Relaxed surfaces of Ni5Sb4O15 (P-3)

Miller indices refer to the conventional cell with roughly a = 5.1 Å, c = 22.4 Å. A slab's termination, or an adsorbate's site, needn't be the most stable one. Unless it was free, the lattice is the bulk crystal's, which may come from another functional.

A (0001) slab (10 Ni, 30 O and 8 Sb atoms), relaxed in r2SCAN:
48
Lattice="5.1132 0 0 -2.5566 4.4282 0 0 0 36.2334" pbc="T T F"
Ni 2.557 1.476 7.616
O 0.741 1.472 8.049
O -1.652 3.05 8.049
O 0.911 4.334 8.049
Sb 0 0 9.079
Ni 0 2.952 9.153
O 1.651 0.037 10.271
O 4.255 1.411 10.271
O 1.763 2.98 10.271
Sb 2.557 1.476 11.257
O 3.279 0.026 12.51
O 0.939 1.576 12.51
O 3.452 2.827 12.51
Ni 0 0 13.245
Sb 0 2.952 13.554
O -0.7 1.393 14.689
O 1.7 3.125 14.689
O -1 4.338 14.689
Ni 2.557 1.476 15.601
Sb 0 0 16.078
O 3.371 0.128 16.943
O 0.982 1.445 16.943
O 3.317 2.855 16.943
Ni 0 2.952 17.915
Ni 2.557 1.476 18.323
O -0.76 1.573 19.295
O 1.574 2.983 19.295
O -0.814 4.3 19.295
Sb 0 0 20.16
Ni 0 2.952 20.637
O 3.557 0.09 21.549
O 0.856 1.303 21.549
O 3.257 3.035 21.549
Sb 2.557 1.476 22.684
Ni 0 0 22.993
O -0.895 1.601 23.728
O 1.617 2.852 23.728
O -0.722 4.403 23.728
Sb 0 2.952 24.981
O 0.793 1.449 25.967
O -1.699 3.017 25.967
O 0.906 4.391 25.967
Ni 2.557 1.476 27.085
Sb 0 0 27.159
O 1.645 0.095 28.189
O 4.209 1.378 28.189
O 1.816 2.956 28.189
Ni 0 2.952 28.622

A (0001) slab with OH added as an adsorbate (1 H, 10 Ni, 31 O and 8 Sb atoms, net moment 1 μB), relaxed in r2SCAN with the first 39 atoms held:
50
Lattice="5.1132 0 0 -2.5566 4.4282 0 0 0 36.2334" pbc="T T F"
Ni 2.557 1.476 6.366
O 0.741 1.472 6.799
O -1.652 3.05 6.799
O 0.911 4.334 6.799
Sb 0 0 7.829
Ni 0 2.952 7.903
O 1.651 0.037 9.021
O 4.255 1.411 9.021
O 1.763 2.98 9.021
Sb 2.557 1.476 10.007
O 3.279 0.026 11.26
O 0.939 1.576 11.26
O 3.452 2.827 11.26
Ni 0 0 11.995
Sb 0 2.952 12.304
O -0.7 1.393 13.439
O 1.7 3.125 13.439
O -1 4.338 13.439
Ni 2.557 1.476 14.351
Sb 0 0 14.828
O 3.371 0.128 15.693
O 0.982 1.445 15.693
O 3.317 2.855 15.693
Ni 0 2.952 16.665
Ni 2.557 1.476 17.073
O -0.76 1.573 18.045
O 1.574 2.983 18.045
O -0.814 4.3 18.045
Sb 0 0 18.91
Ni 0 2.952 19.387
O 3.557 0.09 20.299
O 0.856 1.303 20.299
O 3.257 3.035 20.299
Sb 2.557 1.476 21.434
Ni 0 0 21.743
O -0.895 1.601 22.478
O 1.617 2.852 22.478
O -0.722 4.403 22.478
Sb 0 2.952 23.731
O 0.802 1.437 24.694
O -1.714 3.015 24.692
O 0.914 4.401 24.697
Ni 2.554 1.473 25.809
Sb -2.552 4.428 25.905
O 1.674 0.058 26.895
O 4.211 1.424 26.882
O 1.766 2.945 26.889
Ni 0.024 2.919 27.585
O -0.138 3.077 29.337
H -0.534 3.925 29.58
